Relaxed surfaces of Zn3As2Se6 (I-43m)

Miller indices refer to the conventional cell with roughly a = 10.7 Å. A slab's termination, or an adsorbate's site, needn't be the most stable one. Unless it was free, the lattice is the bulk crystal's, which may come from another functional.

A (100) slab (8 As, 24 Se and 12 Zn atoms), relaxed in r2SCAN+rVV10 with the first 16 atoms held:
44
Lattice="10.5217 0 0 0 10.5217 0 0 0 24.8758" pbc="T T F"
Zn 2.63 0 11.05
Zn 7.891 0 11.05
Zn 0 2.63 11.05
Zn 0 7.891 11.05
Se 4.08 1.595 12.231
Se 1.595 4.08 12.231
Se 8.927 6.441 12.231
Se 6.441 8.927 12.231
Se 9.341 1.181 12.645
Se 1.181 9.341 12.645
As 7.747 2.775 13.536
As 2.775 7.747 13.536
Zn 5.261 0 13.681
Zn 0 5.261 13.681
As 2.486 2.486 13.825
As 8.036 8.036 13.825
Se 3.787 1.325 6.901
Se 1.325 3.787 6.901
Se 9.197 6.734 6.901
Se 6.734 9.197 6.901
Zn 5.261 0 8.231
Zn 0 5.261 8.231
As 2.817 2.817 8.428
As 7.704 7.704 8.428
As 8.443 2.078 8.645
As 2.078 8.443 8.645
Se 1.193 1.193 9.476
Se 9.329 9.329 9.476
Se 6.464 1.609 9.823
Se 8.913 4.057 9.823
Se 1.609 6.464 9.823
Se 4.057 8.913 9.823
Se 3.998 3.998 14.917
Se 6.524 6.524 14.917
Se 6.852 1.147 15.136
Se 9.375 3.67 15.136
Se 1.147 6.852 15.136
Se 3.67 9.375 15.136
Zn 5.623 2.863 16.326
Zn 7.658 4.898 16.326
Zn 2.863 5.623 16.326
Zn 4.898 7.658 16.326
Se 6.581 3.941 18.121
Se 3.941 6.581 18.121

A (100) slab (8 As, 24 Se and 12 Zn atoms), relaxed in r2SCAN+rVV10 with the first 16 atoms held:
44
Lattice="10.5217 0 0 0 10.5217 0 0 0 24.8758" pbc="T T F"
Zn 2.63 0 11.05
Zn 7.891 0 11.05
Zn 0 2.63 11.05
Zn 0 7.891 11.05
Se 4.08 1.595 12.231
Se 1.595 4.08 12.231
Se 8.927 6.441 12.231
Se 6.441 8.927 12.231
Se 9.341 1.181 12.645
Se 1.181 9.341 12.645
As 7.747 2.775 13.536
As 2.775 7.747 13.536
Zn 5.261 0 13.681
Zn 0 5.261 13.681
As 2.486 2.486 13.825
As 8.036 8.036 13.825
Se 3.758 1.265 6.886
Se 1.265 3.758 6.886
Se 9.257 6.764 6.886
Se 6.764 9.257 6.886
Zn 5.261 0 8.253
Zn 0 5.261 8.253
As 8.148 2.374 8.442
As 2.756 2.756 8.392
As 7.766 7.766 8.392
As 2.374 8.148 8.442
Se 1.162 1.162 9.5
Se 9.36 9.36 9.5
Se 6.442 1.599 9.852
Se 8.923 4.08 9.852
Se 1.599 6.442 9.852
Se 4.08 8.923 9.852
Se 4.004 4.004 14.901
Se 6.517 6.517 14.901
Se 6.852 1.148 15.141
Se 9.374 3.669 15.141
Se 1.148 6.852 15.141
Se 3.669 9.374 15.141
Zn 5.617 2.866 16.311
Zn 7.656 4.904 16.311
Zn 2.866 5.617 16.311
Zn 4.904 7.656 16.311
Se 6.552 3.97 18.11
Se 3.97 6.552 18.11

A (110) slab (8 As, 24 Se and 12 Zn atoms), relaxed in r2SCAN+rVV10:
44
Lattice="9.112 0 0 -3.0373 8.5909 0 0 0 28.8199" pbc="T T F"
Se 4.058 8.089 6.873
As 5.237 0.745 7.425
Se 6.532 2.787 8.475
Se 1.171 1.202 8.599
Zn 7.91 0.808 8.754
Se 1.261 7.384 8.766
Zn -1.056 7.644 9.251
Se 0.789 4.233 10.33
As 4.425 6.238 10.435
Se 3.852 2.362 10.454
Zn 7.434 3.829 10.538
Zn 4.781 0.089 10.809
Se 6.847 6.224 10.763
As 1.5 1.988 10.876
Se 4.197 8.562 10.991
Zn 1.458 5.329 12.451
Zn 4.511 3.195 12.645
Se 0.485 7.595 12.615
Se 6.926 2.775 12.699
Se 3.909 5.563 12.719
Se 0.733 3.906 14.326
As 7.488 4.463 14.338
Se 3.438 1.993 14.494
As 1.712 8.548 14.482
Se 3.942 5.54 16.101
Se 0.308 7.455 16.121
Se 6.999 2.989 16.205
Zn 1.509 5.318 16.175
Zn 4.538 3.151 16.368
Se 6.673 6.811 17.828
As 1.374 2.077 17.944
Zn -1.51 4.537 18.01
Se 3.586 8.53 18.057
Zn 1.132 8.285 18.282
Se 0.943 4.419 18.366
As 4.406 6.251 18.385
Se 3.728 2.155 18.49
Zn 7.559 1.553 19.569
Se 6.541 3.65 20.054
Zn -1.875 7.726 20.065
Se 0.743 1.505 20.221
Se 0.45 7.088 20.345
As -1.043 5.186 21.395
Se 6.274 6.522 21.947

A (310) slab (16 As, 48 Se and 24 Zn atoms), relaxed in r2SCAN+rVV10:
88
Lattice="10.5217 0 0 -5.2608 16.6362 0 0 0 27.6941" pbc="T T F"
Se 1.412 16.104 6.963
Se 0.733 7.983 7.122
As 2.768 11.83 7.108
Se -0.977 9.574 7.673
Se 8.887 2.121 7.786
Se 4.045 10.06 7.827
Zn 0.394 14.529 8.341
Zn 0.223 6.061 8.425
Se 1.563 4.124 8.597
As 8.113 0.111 8.735
As 2.965 0.372 8.875
Zn 2.569 8.475 8.854
Se 1.527 12.507 9.035
Zn -2.356 8.458 9.265
Se 4.044 6.534 9.358
Zn -0.095 2.495 9.559
Se -1.608 14.839 9.623
Zn -0.002 10.733 9.697
Se -1.277 6.561 10.191
Se 6.397 1.074 10.303
Se 1.14 0.538 10.416
As 7.65 4.723 10.405
Se 6.387 9.492 10.437
As 2.516 5.122 10.613
Se 1.182 8.92 10.809
Se 4.052 3.29 10.965
Se -1.61 11.785 11.219
Zn 5.213 7.479 11.303
Zn 0.001 15.797 11.283
Se 9.309 3.467 11.601
Se 1.598 14.056 12.012
Zn 2.544 1.651 12.078
As 2.751 10.188 12.132
Zn 7.842 1.57 12.169
As -2.56 9.837 12.306
Se 6.748 5.855 12.354
Se 4.069 16.384 12.852
Zn 5.188 4.081 12.998
Zn -0.013 12.486 12.986
Se 3.664 8.163 13.093
Se 4.008 0.038 13.201
Se 6.377 11.092 13.611
As -2.82 14.882 13.636
Se 1.157 2.789 13.776
Se 1.157 10.521 13.918
Se 6.379 2.212 14.084
As 2.442 15.061 14.061
Se 4.011 13.269 14.491
Se 3.669 5.14 14.599
Zn -0.011 0.823 14.709
Zn 5.187 9.219 14.69
Se -1.194 13.559 14.846
Se 6.75 7.449 15.338
As 7.962 3.47 15.388
Zn -2.684 11.737 15.526
As 2.75 3.12 15.561
Zn 2.548 11.655 15.614
Se -3.662 15.89 15.684
Se -1.214 9.841 16.092
Zn 5.214 5.827 16.39
Zn 5.259 14.15 16.411
Se 8.915 1.525 16.477
Se 4.054 10.013 16.722
Se 1.183 4.397 16.882
As 2.517 8.187 17.082
Se 6.387 3.814 17.259
As 7.647 8.586 17.287
Se 1.148 12.766 17.279
Se 6.391 12.234 17.391
Se -1.281 6.75 17.508
Zn -0.003 2.588 17.996
Zn -0.097 10.815 18.133
Se 3.651 15.111 18.069
Se 4.046 6.774 18.336
Zn 8.163 4.852 18.432
Se 1.523 0.806 18.655
Zn 2.566 4.836 18.837
As 2.938 12.962 18.855
As -2.413 13.198 18.954
Se 1.564 9.187 19.095
Zn 0.22 7.253 19.272
Zn -4.871 15.419 19.353
Se 4.04 3.256 19.878
Se -1.639 11.189 19.905
Se -0.977 3.738 20.023
As 2.805 1.444 20.563
Se 0.734 5.33 20.573
Se -3.848 13.846 20.73

A (310) slab (16 As, 48 Se and 24 Zn atoms), relaxed in r2SCAN+rVV10:
88
Lattice="10.5217 0 0 -5.2608 16.6362 0 0 0 27.6941" pbc="T T F"
Se 1.377 16.117 6.971
Se 0.736 7.981 7.117
As 2.743 11.811 7.078
Se -0.971 9.576 7.669
Se 8.88 2.117 7.79
Se 4.038 10.053 7.796
Zn 0.394 14.515 8.346
Zn 0.223 6.061 8.421
Se 1.563 4.122 8.599
As 8.095 0.109 8.735
As 2.945 0.346 8.842
Zn 2.574 8.474 8.848
Se 1.55 12.501 9.037
Zn -2.354 8.461 9.258
Se 4.045 6.53 9.355
Zn -0.098 2.493 9.559
Se -1.607 14.833 9.637
Zn 0.008 10.736 9.691
Se -1.277 6.563 10.186
Se 6.391 1.077 10.313
Se 1.154 0.546 10.415
As 7.652 4.725 10.406
Se 6.387 9.495 10.428
As 2.516 5.121 10.612
Se 1.189 8.92 10.805
Se 4.056 3.296 10.974
Se -1.606 11.785 11.213
Zn 5.215 7.481 11.297
Zn -0.001 15.796 11.293
Se 9.312 3.47 11.602
Se 1.6 14.053 12.009
Zn 2.553 1.655 12.086
As 2.754 10.189 12.13
Zn 7.842 1.575 12.172
As -2.559 9.836 12.296
Se 6.751 5.861 12.353
Se 4.069 16.387 12.85
Zn 5.19 4.092 13.006
Zn -0.013 12.485 12.984
Se 3.668 8.165 13.088
Se 4.011 0.038 13.213
Se 6.382 11.089 13.608
As -2.82 14.883 13.64
Se 1.158 2.789 13.779
Se 1.158 10.519 13.916
Se 6.382 2.22 14.086
As 2.441 15.062 14.054
Se 4.011 13.271 14.482
Se 3.667 5.144 14.606
Zn -0.012 0.823 14.711
Zn 5.19 9.217 14.688
Se -1.192 13.558 14.845
Se 6.751 7.447 15.341
As 7.963 3.473 15.398
Zn -2.679 11.733 15.523
As 2.753 3.12 15.564
Zn 2.552 11.653 15.608
Se -3.66 15.892 15.686
Se -1.21 9.839 16.093
Zn 5.214 5.828 16.397
Zn 5.26 14.149 16.401
Se 8.915 1.524 16.481
Se 4.056 10.013 16.72
Se 1.188 4.391 16.888
As 2.516 8.188 17.082
Se 6.387 3.814 17.267
As 7.651 8.585 17.288
Se 1.154 12.763 17.279
Se 6.391 12.233 17.382
Se -1.279 6.746 17.51
Zn 0.007 2.576 18.003
Zn -0.098 10.816 18.135
Se 3.653 15.112 18.058
Se 4.045 6.778 18.339
Zn 8.166 4.848 18.437
Se 1.547 0.809 18.656
Zn 2.572 4.835 18.845
As 2.946 12.962 18.852
As -2.426 13.2 18.959
Se 1.563 9.187 19.096
Zn 0.223 7.249 19.274
Zn -4.868 15.43 19.349
Se 4.038 3.258 19.896
Se -1.642 11.192 19.904
Se -0.972 3.733 20.026
As 2.751 1.492 20.61
Se 0.735 5.328 20.577
Se -3.881 13.83 20.723

A (211) slab (12 As, 36 Se and 18 Zn atoms), relaxed in r2SCAN+rVV10 with the first 22 atoms held:
66
Lattice="9.112 0 0 0 14.8799 0 0 0 26.099" pbc="T T F"
As 1.435 3.925 11.266
Se 3.48 7.44 11.265
As 1.435 10.955 11.266
Se 3.791 3.427 11.553
Se 3.791 11.453 11.553
Se 6.995 5.682 12.179
Se 6.995 9.197 12.179
Se 6.517 1.758 12.517
Zn 4.556 5.58 12.458
Zn 4.556 9.3 12.458
Se 6.517 13.122 12.517
Se 0.753 7.44 13.193
As 7.844 0 13.531
Zn 7.593 3.72 13.531
Zn 7.593 11.16 13.531
Se 0.921 3.427 13.582
Se 0.921 11.453 13.582
As 7.51 7.44 13.768
Zn 1.519 5.58 14.605
Zn 1.519 9.3 14.605
Se 3.958 5.77 14.834
Se 3.958 9.11 14.834
Se 0.337 0 7.021
Se 0.741 3.894 7.059
Se 0.741 10.986 7.059
As 7.758 4.586 7.337
As 7.758 10.293 7.337
Se 3.897 1.79 7.847
Se 3.897 13.09 7.847
Se 3.524 5.68 8
Se 3.524 9.2 8
Zn 1.441 1.736 8.174
Zn 1.441 13.144 8.174
Se 6.854 0 8.801
As 4.672 7.44 9.086
Zn 4.405 3.803 9.162
Zn 4.405 11.077 9.162
As 4.43 0 9.374
Se 6.906 3.908 9.399
Se 6.906 10.972 9.399
Zn 7.653 1.748 10.304
Zn 7.653 13.132 10.304
Se 0.955 1.668 10.589
Se 0.955 13.212 10.589
Se 6.552 0 15.58
As 4.554 3.563 15.586
As 4.554 11.317 15.586
Se 6.89 4.019 15.868
Se 6.89 10.861 15.868
Se 0.904 1.698 16.46
Se 0.904 13.182 16.46
Zn 7.556 1.84 16.893
Se 0.491 5.736 16.905
Se 0.491 9.144 16.905
Zn 7.556 13.04 16.893
Zn 1.715 3.746 17.352
Zn 1.715 11.134 17.352
As 2.05 7.44 17.544
Se 3.756 0 17.653
Se 4.002 4.037 17.962
Se 4.002 10.843 17.962
As 1.379 0 18.124
Zn 4.945 1.883 18.577
Zn 4.945 12.997 18.577
Se 7.133 1.73 19.236
Se 7.133 13.15 19.236

A (411) slab (20 As, 60 Se and 30 Zn atoms), relaxed in r2SCAN+rVV10 with the first 50 atoms held:
110
Lattice="14.8799 0 0 -7.4399 15.7825 0 0 0 27.8727" pbc="T T F"
Se -5.682 15.113 11.285
Se 5.682 15.113 11.285
As -3.925 11.447 11.374
As 3.925 11.447 11.374
Se -1.758 15.665 11.481
Se 1.758 15.665 11.481
Se 7.44 9.479 11.93
Zn -1.86 5.261 12.13
Zn 1.86 5.261 12.13
Se -3.427 9.258 12.291
Se 3.427 9.258 12.291
As 0 14.664 12.818
Zn -3.72 14.906 12.75
Zn 3.72 14.906 12.75
Se 1.67 2.976 13.014
Se 13.21 2.976 13.014
Se 7.44 12.627 13.043
As 7.44 15.05 12.955
Zn 5.58 8.768 13.37
Zn 9.3 8.768 13.37
Se -3.427 12.572 13.463
Se 3.427 12.572 13.463
Se 5.682 6.345 13.765
Se 9.197 6.345 13.765
As 3.925 2.679 13.854
As 10.955 2.679 13.854
Se -1.758 6.897 13.961
Se 1.758 6.897 13.961
Se 7.44 0.711 14.41
Zn -5.58 12.275 14.61
Zn 5.58 12.275 14.61
Se 3.427 0.49 14.771
Se 11.453 0.49 14.771
Zn 3.72 6.138 15.23
Zn 11.16 6.138 15.23
As 0 5.896 15.298
As 7.44 6.282 15.435
Se 7.44 3.859 15.523
Se 5.77 9.99 15.494
Se 9.11 9.99 15.494
Zn 5.58 0 15.85
Zn 9.3 0 15.85
Se 3.427 3.804 15.943
Se 11.453 3.804 15.943
Se -1.758 13.359 16.245
Se 1.758 13.359 16.245
As -3.515 9.693 16.334
As 3.515 9.693 16.334
Se -5.682 13.911 16.441
Se 5.682 13.911 16.441
Se 0 11.268 6.856
Se 0 14.472 7.936
Zn -1.46 10.372 8.427
Zn 1.459 10.372 8.427
Se -1.812 8.037 8.789
Se 1.812 8.037 8.789
Se 5.678 8.701 8.8
Se 9.201 8.7 8.799
As 4.476 4.294 9.176
As 10.404 4.294 9.177
Se 0 2.503 9.398
Se 3.754 2.211 9.466
Se 11.125 2.211 9.467
Zn -1.454 14.063 9.701
Zn 1.453 14.063 9.701
As 7.439 7.799 10.095
Zn 3.876 8.032 10.169
Zn 11.003 8.032 10.17
As 0 8.009 10.432
Se -1.766 11.775 10.391
Se 1.766 11.775 10.391
Se 0 5.564 10.523
Zn 1.684 1.788 10.86
Zn 13.196 1.788 10.86
Se 4.001 5.653 11.016
Se 10.879 5.653 11.016
Se 0 7.779 16.807
Zn 5.577 3.41 17.054
Zn 9.303 3.41 17.054
Se 3.959 7.503 17.289
Se 10.921 7.503 17.289
As 7.44 12.89 17.648
Zn -3.702 13.212 17.795
Zn 3.702 13.213 17.795
Se 0 11.053 17.939
As 0 13.493 17.89
Se 5.773 1.17 17.982
Se 9.107 1.17 17.982
Zn -1.775 7.055 18.307
Zn 1.775 7.056 18.307
Se -4.014 10.803 18.456
Se 4.014 10.804 18.456
Se -1.737 4.653 18.747
Se 1.737 4.654 18.747
As 3.519 0.672 18.971
As 11.36 0.672 18.972
Se 5.712 5.043 18.998
Se 9.168 5.043 18.998
Zn -1.835 10.248 19.182
Zn 1.835 10.248 19.182
Zn 3.772 3.86 19.799
Zn 11.108 3.86 19.8
As 7.44 3.686 19.929
Se -3.433 14.334 19.867
Se 3.432 14.334 19.867
As 0 4.25 20.319
Se -1.202 8.308 20.432
Se 1.202 8.308 20.432
Se 3.776 1.881 21.008
Se 11.101 1.881 21.009
